Relaxed point defects in SiSeS (P21/c)

Each is one defect in a periodic cell, named by the atoms that it adds and removes. Nearby atoms may have rearranged, and its site needn't be the most stable one. Unless it was free, the lattice is the bulk crystal's, which may come from another functional.

Ni in place of one Si atom (NiS16Se16Si15, atomic moments summing to 1.6 μB), relaxed in r2SCAN+rVV10:
48
Lattice="5.0347 -7.6851 5.6134 5.0347 7.6851 5.6134 -3.2261 0 11.9167" pbc="T T T"
Se 1.083 1.018 2.957
Si 4.388 -1.01 4.912
Si 4.398 6.641 4.929
Se 3.286 -2.865 5.632
S 3.648 0.871 5.613
Se 3.179 4.848 5.634
S -0.229 -0.84 5.983
Si 3.627 -2.858 7.898
Si 3.592 4.842 7.88
S 2.921 -4.755 8.586
S 5.642 -2.965 8.609
Se 2.485 -1.019 8.597
Se 5.983 0.97 8.572
S 2.85 2.965 8.602
S 5.607 4.692 8.58
Se -0.731 1.007 8.977
Si 4.933 -4.864 9.308
Si 4.867 2.818 9.295
Si 2.78 -1.019 10.865
Si 2.797 6.7 10.868
S 8.809 0.926 11.027
S 2.06 0.878 11.543
Se 5.199 -4.817 11.592
Se 1.622 -2.838 11.572
S 4.788 -0.906 11.587
Se 5.207 2.825 11.554
Se 1.677 4.842 11.557
S -1.965 -1.017 12.134
Si 4.051 -6.648 12.306
Si 4.069 0.993 12.266
Ni -2.536 1.033 12.632
Si 1.924 -2.815 13.832
Si 2.003 4.839 13.823
Se 7.562 -0.959 14.211
S 1.161 -4.693 14.515
S 3.934 -2.965 14.545
Se 4.378 0.967 14.531
S 1.253 2.95 14.496
S 4.012 4.693 14.54
Se 0.828 -0.964 14.568
Si 3.256 2.815 15.23
Si 3.154 -4.829 15.275
S 7.084 0.898 17.173
Se 3.424 -4.727 17.547
S 3.179 -0.872 17.528
Se 3.539 2.862 17.497
Si 2.442 1.012 18.225
Se 5.942 -1.014 20.177

Ni in place of one Si atom (NiS16Se16Si15, charge +2, atomic moments summing to 1.6 μB), loosely relaxed in r2SCAN+rVV10:
48
Lattice="5.0347 -7.6851 5.6134 5.0347 7.6851 5.6134 -3.2261 0 11.9167" pbc="T T T"
Se 1.105 0.944 3.204
Se 3.679 4.897 5.53
Se 3.559 -3.039 5.556
S 3.619 0.768 5.581
S -0.048 -0.806 5.983
Si 5.622 1.021 6.28
Si -0.831 1.055 6.713
Ni 4.409 -6.741 7.224
Si 3.9 -2.999 7.807
Si 3.851 4.948 7.815
S 3.284 -5.028 8.464
Se 5.917 0.979 8.547
S 2.952 3.147 8.483
Se 2.594 -1.327 8.585
S 5.804 4.746 8.625
S 5.858 -3.019 8.665
Se -0.7 0.852 8.983
Si 4.929 2.89 9.276
Si 5.188 -4.851 9.551
Si 9.094 -0.67 10.382
Si 2.991 6.777 10.845
Si 2.883 -1.121 10.871
S 7.902 0.824 11.221
S 2.091 0.807 11.376
Se 5.114 2.929 11.547
Se 1.771 4.974 11.491
Se 1.766 -2.965 11.592
S 4.858 -0.893 11.647
Se 5.269 -4.67 11.8
S -2.32 -0.113 12.119
Si 4.05 1.022 12.207
Si 1.95 5.013 13.79
Si 1.914 -2.952 13.876
Se 7.823 -0.809 14.117
S 1.065 -4.875 14.37
S 1.168 3.101 14.369
Se 0.863 -1.054 14.523
Se 4.291 1.076 14.484
S 3.906 4.859 14.619
S 3.804 -3.197 14.883
Si 2.983 -5.13 15.234
Si 3.154 2.921 15.16
Si 1.247 -1.057 16.777
S 7.275 0.977 17.101
S 3.244 -0.81 17.493
Se 3.428 2.918 17.455
Se 3.002 -5.547 17.574
Se 5.802 -0.798 20.039

Ni in place of one Si atom (NiS16Se16Si15, charge -4, atomic moments summing to 1.5 μB), loosely relaxed in r2SCAN+rVV10:
48
Lattice="5.0347 -7.6851 5.6134 5.0347 7.6851 5.6134 -3.2261 0 11.9167" pbc="T T T"
Se 1.076 1.075 3.026
Si 4.334 -1.039 4.886
Si 4.434 6.77 5.011
Se 3.272 -2.905 5.589
S 3.605 0.862 5.574
Se 3.201 4.823 5.632
S -0.21 -0.819 6.064
Si 5.604 0.993 6.293
Si 3.579 4.853 7.831
Si 3.506 -2.849 7.878
Se 2.307 -1.04 8.496
S 2.85 -4.748 8.576
S 5.499 -2.916 8.629
Se 5.931 0.978 8.555
S 2.828 2.987 8.608
S 5.6 4.676 8.556
Se -0.705 1.077 8.984
Si 4.915 -4.918 9.268
Si 4.839 2.835 9.307
Si 3.065 -1.23 10.761
Si 2.852 6.691 10.878
S 8.555 0.858 11.068
S 2.276 0.711 11.455
Se 1.71 4.838 11.539
Se 5.033 -4.715 11.592
Se 1.518 -2.827 11.615
Se 5.178 2.896 11.557
S 5.147 -0.836 11.712
S -1.924 -1.136 12.013
Si 4.057 -6.598 12.344
Si 4.222 0.936 12.26
Si 1.927 -2.846 13.81
Si 1.954 4.844 13.822
Se 7.615 -0.925 14.226
S 3.948 -2.89 14.474
Se 4.407 1.008 14.55
S 1.254 2.91 14.462
S 3.977 4.675 14.532
S 1.249 -4.691 14.621
Se 0.812 -0.973 14.55
Si 3.231 2.814 15.24
Si 3.263 -4.718 15.427
S 7.094 0.868 17.178
Se 3.487 2.857 17.522
Se 3.571 -4.64 17.571
S 3.114 -0.904 17.554
Ni 2.471 -6.658 18.187
Se 5.894 -1.057 20.193

Ni in place of one Si atom (NiS16Se16Si15, charge -3, atomic moments summing to 1 μB), loosely relaxed in r2SCAN+rVV10:
48
Lattice="5.0347 -7.6851 5.6134 5.0347 7.6851 5.6134 -3.2261 0 11.9167" pbc="T T T"
Se 1.155 1.013 3.029
Si 4.382 -1.029 4.921
Si 4.45 6.764 5.005
S 3.671 0.875 5.603
Se 3.191 4.84 5.622
Se 3.265 -2.853 5.676
S -0.216 -0.839 6.068
Si 3.616 4.846 7.812
Si 3.648 -2.901 7.941
S 5.643 4.679 8.521
S 2.935 -4.765 8.622
Se 2.499 -1.027 8.612
Se 6.035 0.987 8.55
S 2.88 2.969 8.589
S 5.632 -2.972 8.655
Se -0.72 1.038 8.999
Si 5.016 -4.973 9.303
Si 4.898 2.828 9.258
Si 2.794 -1.011 10.869
Si 2.85 6.688 10.875
S 8.575 0.851 11.087
Se 5.209 2.848 11.529
Se 1.699 4.844 11.533
Se 5.123 -4.772 11.624
Se 1.639 -2.814 11.59
S 4.818 -0.872 11.557
S 2.076 0.887 11.556
S -1.91 -1.148 12.018
Si 4.093 1.013 12.25
Si 4.063 -6.618 12.354
Ni -2.572 0.986 12.625
Si 1.963 4.866 13.812
Si 1.985 -2.82 13.857
Se 7.651 -0.94 14.218
S 3.994 -2.906 14.503
Se 4.397 0.984 14.517
S 1.259 2.934 14.463
S 4.005 4.683 14.483
S 1.259 -4.676 14.564
Se 0.828 -0.984 14.578
Si 3.247 2.835 15.202
Si 3.263 -4.75 15.425
S 7.105 0.873 17.17
S 3.174 -0.909 17.539
Se 3.539 2.859 17.468
Se 3.513 -4.681 17.578
Si 2.46 0.998 18.208
Se 5.915 -1.028 20.182

Ni in place of one Si atom (NiS16Se16Si15, charge -1, atomic moments summing to 2.4 μB), relaxed in r2SCAN+rVV10:
48
Lattice="5.0347 -7.6851 5.6134 5.0347 7.6851 5.6134 -3.2261 0 11.9167" pbc="T T T"
Se 0.939 0.967 3.004
Si 4.369 -1.019 4.913
Si 4.43 6.699 4.96
Se 3.274 -2.868 5.644
S 3.642 0.876 5.598
Se 3.257 4.823 5.628
S -0.232 -0.859 5.998
Si 3.6 -2.854 7.909
Si 3.597 4.841 7.864
S 2.847 -4.717 8.613
S 5.604 -2.987 8.613
Se 2.471 -0.999 8.603
Se 6 0.982 8.553
S 2.862 2.959 8.59
S 5.614 4.7 8.579
Se -0.676 1.013 8.939
Si 4.879 -4.896 9.304
Si 4.878 2.824 9.278
Si 2.771 -1.014 10.867
Si 2.804 6.684 10.87
S 8.637 0.839 11.189
Se 5.195 2.839 11.542
Se 5.149 -4.796 11.58
Se 1.629 -2.837 11.587
S 4.79 -0.89 11.564
S 2.053 0.881 11.554
Se 1.667 4.853 11.579
S -1.861 -0.972 11.944
Si 4.063 -6.649 12.296
Si 4.068 1.001 12.253
Si 1.972 4.868 13.849
Si 1.963 -2.821 13.85
Se 7.541 -0.985 14.219
S 3.98 -2.917 14.525
Se 4.373 0.977 14.519
S 1.243 2.959 14.51
S 3.999 4.698 14.527
S 1.255 -4.7 14.562
Se 0.812 -0.992 14.571
Si 3.247 2.826 15.223
Si 3.276 -4.802 15.3
S 7.093 0.886 17.164
Se 3.617 -4.789 17.505
S 3.161 -0.885 17.524
Se 3.553 2.846 17.488
Ni 2.459 -6.642 18.24
Si 2.436 1.006 18.209
Se 5.896 -0.997 20.193

Ni in place of one Si atom (NiS16Se16Si15, charge +1, atomic moments summing to 0.9 μB), loosely relaxed in r2SCAN+rVV10:
48
Lattice="5.0347 -7.6851 5.6134 5.0347 7.6851 5.6134 -3.2261 0 11.9167" pbc="T T T"
Se 1.152 0.946 3.202
Se 3.641 4.916 5.514
Se 3.534 -3.022 5.579
S 3.634 0.785 5.561
S -0.087 -0.853 6.035
Si -0.825 1.041 6.709
Ni 4.435 -6.71 7.207
Si 3.899 -3.001 7.827
Si 3.817 4.969 7.786
S 3.313 -5.035 8.465
Se 5.887 0.977 8.534
S 2.926 3.162 8.464
Se 2.558 -1.345 8.593
S 5.773 4.754 8.598
S 5.847 -2.991 8.686
Se -0.688 0.85 8.98
Si 4.905 2.897 9.244
Si 5.239 -4.88 9.529
Si 9.041 -0.637 10.409
Si 2.88 -1.13 10.87
Si 2.976 6.774 10.853
S 7.919 0.92 11.178
S 2.076 0.788 11.386
Se 5.075 2.933 11.516
Se 1.745 4.977 11.503
Se 1.774 -2.969 11.614
S 4.86 -0.884 11.619
Se 5.284 -4.693 11.79
S -2.335 -0.122 12.115
Si 4.044 1.022 12.193
Si 1.952 5.013 13.804
Si 1.925 -2.965 13.897
Se 7.815 -0.793 14.126
S 1.079 -4.882 14.4
S 1.183 3.096 14.383
Se 0.869 -1.065 14.525
Se 4.305 1.078 14.465
S 3.913 4.859 14.623
S 3.817 -3.205 14.894
Si 3.173 2.919 15.172
Si 3.001 -5.141 15.259
Si 1.237 -1.058 16.786
S 7.277 0.983 17.105
Se 3.487 2.876 17.44
S 3.233 -0.836 17.499
Se 3.074 -5.561 17.581
Si 2.415 1.023 18.177
Se 5.801 -0.806 20.055
